Relaxed structures: Pmc21 AlGaN2(100) [wurtzite (11-20)] on P21/c TaON(100)

1 cell of AlGaN2(100) on 1 of TaON(100), with [001] along [010]; the film is strained by −1.1% and −4.8% in the plane and +2.3% along its normal. The learned potential PET-MAD placed the film on the substrate, for up to three pairs of terminations. DFT then relaxed up to 6 Å on each side of the interface, with the rest of the substrate held and the rest of the film rigid, and the same atoms of each slab alone.

The interface (12 Al, 12 Ga, 40 N, 16 O and 16 Ta atoms), relaxed in r2SCAN+rVV10:
96
Lattice="5.0313 0 0 0 5.1739 0 0 0 51.2" pbc="T T F"
O 1.169 0.209 6.834
O 1.349 2.797 6.833
Ta 2.158 1.401 7.975
Ta 0.357 3.987 7.979
N 3.767 0.172 8.566
N 3.779 2.757 8.569
N 1.295 0.059 9.32
N 1.22 2.645 9.321
Ta 4.754 1.399 9.935
Ta 2.793 3.986 9.933
O 3.395 2.288 11.061
O 4.152 4.875 11.06
O 0.858 1.373 11.714
O 1.659 3.96 11.712
Ta 2.291 2.242 12.818
Ta 0.225 4.829 12.818
N 3.742 0.995 13.549
N 3.805 3.582 13.549
N 1.29 0.886 14.108
N 1.226 3.473 14.108
Ta 4.807 2.226 14.839
Ta 2.74 4.813 14.839
O 4.168 0.496 15.963
O 3.379 3.083 15.963
O 0.864 2.208 16.581
O 1.652 4.795 16.581
Ta 0.225 0.478 17.706
Ta 2.291 3.065 17.706
N 3.742 1.818 18.437
N 3.805 4.405 18.437
N 1.29 1.709 18.996
N 1.226 4.296 18.996
Ta 2.74 0.463 19.727
Ta 4.807 3.049 19.727
O 3.373 3.873 20.842
O 4.17 1.337 20.857
O 1.66 0.462 21.435
O 0.853 3.039 21.502
Ta 0.217 1.337 22.6
Ta 2.342 3.844 22.592
N 3.794 0.036 23.195
N 3.776 2.627 23.508
N 1.263 5.13 23.736
N 1.302 2.561 23.97
Ta 2.705 1.153 24.604
Ta 4.846 4.031 24.613
O 4.756 0.827 25.396
O 2.931 4.405 25.493
N 2.692 1.788 26.64
N 0.234 3.49 26.617
Al 2.1 3.523 26.732
Al 4.579 1.761 26.816
Ga 2.077 0.935 28.28
N 2.652 4.287 28.341
Ga 4.587 4.331 28.26
N 0.145 0.973 28.361
N 2.721 1.768 29.904
Al 4.589 1.767 29.942
N 0.202 3.502 29.897
Al 2.071 3.503 29.928
Ga 2.067 0.934 31.52
N 0.131 0.984 31.534
N 2.644 4.283 31.529
Ga 4.58 4.333 31.516
N 2.717 1.768 33.131
Al 4.586 1.764 33.132
N 0.199 3.502 33.132
Al 2.069 3.505 33.131
Ga 2.059 0.935 34.739
N 0.123 0.981 34.739
N 2.637 4.29 34.739
Ga 4.574 4.336 34.739
N 2.717 1.768 36.346
Al 4.586 1.764 36.347
N 0.199 3.502 36.347
Al 2.069 3.505 36.346
Ga 2.059 0.935 37.954
N 0.123 0.981 37.954
N 2.637 4.29 37.954
Ga 4.574 4.336 37.955
N 2.712 1.771 39.556
Al 4.582 1.765 39.556
N 0.195 3.499 39.556
Al 2.065 3.504 39.556
Ga 2.058 0.926 41.146
Ga 4.573 4.343 41.146
N 0.12 0.995 41.169
N 2.635 4.274 41.169
N 2.719 1.762 42.77
Al 4.586 1.785 42.797
N 0.202 3.506 42.769
Al 2.068 3.483 42.797
Ga 1.936 0.779 44.2
Ga 4.453 4.489 44.201
N 0.133 1.011 44.381
N 2.648 4.257 44.38

The strained slab of Pmc21 AlGaN2(100) [wurtzite (11-20)] alone (12 Al, 12 Ga and 24 N atoms), relaxed in r2SCAN+rVV10:
48
Lattice="5.0313 0 0 0 5.1739 0 0 0 30.72" pbc="T T F"
N 2.747 1.752 6.489
N 0.231 3.544 6.489
Al 4.506 1.932 6.708
Al 1.991 3.363 6.708
Ga 2.099 0.934 8.097
Ga 4.615 4.361 8.097
N 0.16 1.002 8.152
N 2.675 4.293 8.151
N 2.737 1.773 9.744
N 0.222 3.523 9.745
Al 4.608 1.784 9.766
Al 2.092 3.511 9.766
Ga 2.087 0.947 11.355
N 0.151 0.999 11.363
N 2.666 4.296 11.362
Ga 4.602 4.349 11.355
N 2.739 1.781 12.965
Al 4.608 1.777 12.966
N 0.222 3.515 12.966
Al 2.091 3.518 12.965
Ga 2.082 0.948 14.573
N 0.145 0.994 14.574
N 2.66 4.302 14.573
Ga 4.597 4.349 14.574
N 2.739 1.781 16.18
Al 4.608 1.777 16.181
N 0.222 3.515 16.181
Al 2.091 3.518 16.18
Ga 2.082 0.948 17.788
N 0.145 0.994 17.789
N 2.66 4.302 17.788
Ga 4.597 4.349 17.789
N 2.734 1.784 19.39
Al 4.604 1.778 19.391
N 0.217 3.512 19.39
Al 2.087 3.517 19.39
Ga 2.08 0.939 20.98
N 0.142 1.007 21.003
N 2.658 4.287 21.003
Ga 4.595 4.356 20.98
N 2.741 1.775 22.604
Al 4.608 1.797 22.631
N 0.224 3.519 22.603
Al 2.091 3.496 22.631
Ga 1.958 0.791 24.035
Ga 4.475 4.502 24.035
N 0.155 1.024 24.215
N 2.67 4.27 24.214

The interface (12 Al, 12 Ga, 40 N, 16 O and 16 Ta atoms), relaxed in r2SCAN+rVV10:
96
Lattice="5.0313 0 0 0 5.1739 0 0 0 51.2" pbc="T T F"
O 1.169 0.209 6.798
O 1.349 2.797 6.797
Ta 2.158 1.401 7.94
Ta 0.357 3.987 7.943
N 3.767 0.172 8.531
N 3.779 2.757 8.533
N 1.295 0.059 9.285
N 1.22 2.645 9.286
Ta 4.754 1.399 9.9
Ta 2.793 3.986 9.898
O 3.395 2.288 11.026
O 4.152 4.875 11.024
O 0.858 1.373 11.678
O 1.659 3.96 11.677
Ta 2.291 2.242 12.782
Ta 0.225 4.829 12.782
N 3.742 0.995 13.513
N 3.805 3.582 13.513
N 1.29 0.886 14.072
N 1.226 3.473 14.072
Ta 4.807 2.226 14.804
Ta 2.74 4.813 14.804
O 4.168 0.496 15.928
O 3.379 3.083 15.928
O 0.864 2.208 16.546
O 1.652 4.795 16.546
Ta 0.225 0.478 17.67
Ta 2.291 3.065 17.67
N 3.742 1.818 18.401
N 3.805 4.405 18.401
N 1.29 1.709 18.96
N 1.226 4.296 18.96
Ta 2.74 0.463 19.692
Ta 4.807 3.049 19.692
O 4.176 1.274 20.813
O 3.363 3.914 20.807
O 0.834 3.051 21.404
O 1.651 0.461 21.471
Ta 2.294 3.924 22.54
Ta 0.168 1.259 22.584
N 3.729 2.601 23.144
N 3.767 0.012 23.448
N 1.271 2.578 23.702
N 1.236 5.135 23.951
Ta 2.681 1.423 24.564
Ta 4.817 3.727 24.561
O 4.699 1.728 25.279
O 2.935 3.378 25.413
N 0.152 4.19 26.638
N 2.601 0.885 26.653
Ga 2.059 4.245 26.743
Ga 4.562 0.821 26.826
N 0.213 1.689 28.349
Al 2.077 1.676 28.283
N 2.724 3.408 28.332
Al 4.587 3.413 28.271
Ga 4.58 0.842 29.939
N 2.646 0.896 29.903
N 0.129 4.194 29.895
Ga 2.066 4.244 29.923
N 0.21 1.684 31.528
Al 2.078 1.675 31.518
N 2.724 3.411 31.525
Al 4.593 3.418 31.515
Ga 4.584 0.846 33.126
N 2.647 0.892 33.127
N 0.13 4.2 33.126
Ga 2.067 4.247 33.127
N 0.21 1.679 34.733
Al 2.079 1.675 34.734
N 2.724 3.413 34.734
Al 4.593 3.416 34.733
Ga 4.584 0.846 36.341
N 2.647 0.892 36.342
N 0.13 4.2 36.341
Ga 2.067 4.247 36.342
N 0.21 1.679 37.949
Al 2.079 1.675 37.949
N 2.724 3.413 37.949
Al 4.593 3.416 37.949
N 0.138 4.196 39.55
Ga 4.589 0.843 39.554
N 2.654 0.895 39.55
Ga 2.074 4.248 39.555
Al 2.078 1.68 41.143
Al 4.593 3.41 41.141
N 0.206 1.673 41.165
N 2.72 3.417 41.165
Ga 4.599 0.835 42.809
N 2.663 0.892 42.757
N 0.147 4.199 42.754
Ga 2.085 4.256 42.808
Al 1.981 1.827 44.189
Al 4.496 3.264 44.186
N 0.223 1.656 44.41
N 2.739 3.435 44.41

The strained slab of Pmc21 AlGaN2(100) [wurtzite (11-20)] alone (12 Al, 12 Ga and 24 N atoms), relaxed in r2SCAN+rVV10:
48
Lattice="5.0313 0 0 0 5.1739 0 0 0 30.72" pbc="T T F"
N 2.671 0.909 6.5
N 0.155 4.176 6.5
Ga 4.481 0.701 6.663
Ga 1.965 4.384 6.662
N 0.226 1.675 8.111
Al 2.09 1.687 8.082
N 2.741 3.41 8.111
Al 4.606 3.398 8.082
Ga 4.591 0.836 9.729
N 2.655 0.902 9.717
N 0.139 4.183 9.717
Ga 2.075 4.25 9.729
N 0.218 1.677 11.327
Al 2.087 1.673 11.324
N 2.733 3.409 11.328
Al 4.602 3.412 11.324
Ga 4.595 0.843 12.931
N 2.658 0.888 12.931
N 0.141 4.197 12.931
Ga 2.079 4.243 12.932
N 0.221 1.676 14.538
Al 2.09 1.672 14.539
N 2.735 3.41 14.539
Al 4.604 3.413 14.538
Ga 4.595 0.843 16.146
N 2.658 0.888 16.147
N 0.141 4.197 16.146
Ga 2.079 4.243 16.147
N 0.221 1.676 17.753
Al 2.09 1.672 17.754
N 2.735 3.41 17.754
Al 4.604 3.413 17.753
Ga 4.6 0.84 19.359
N 2.665 0.892 19.355
N 0.149 4.193 19.355
Ga 2.085 4.245 19.36
Al 2.089 1.676 20.948
Al 4.604 3.407 20.946
N 0.217 1.669 20.97
N 2.731 3.414 20.97
Ga 4.611 0.832 22.614
N 2.674 0.889 22.562
N 0.159 4.196 22.559
Ga 2.096 4.253 22.613
Al 1.992 1.824 23.994
Al 4.507 3.261 23.991
N 0.234 1.653 24.215
N 2.75 3.432 24.215
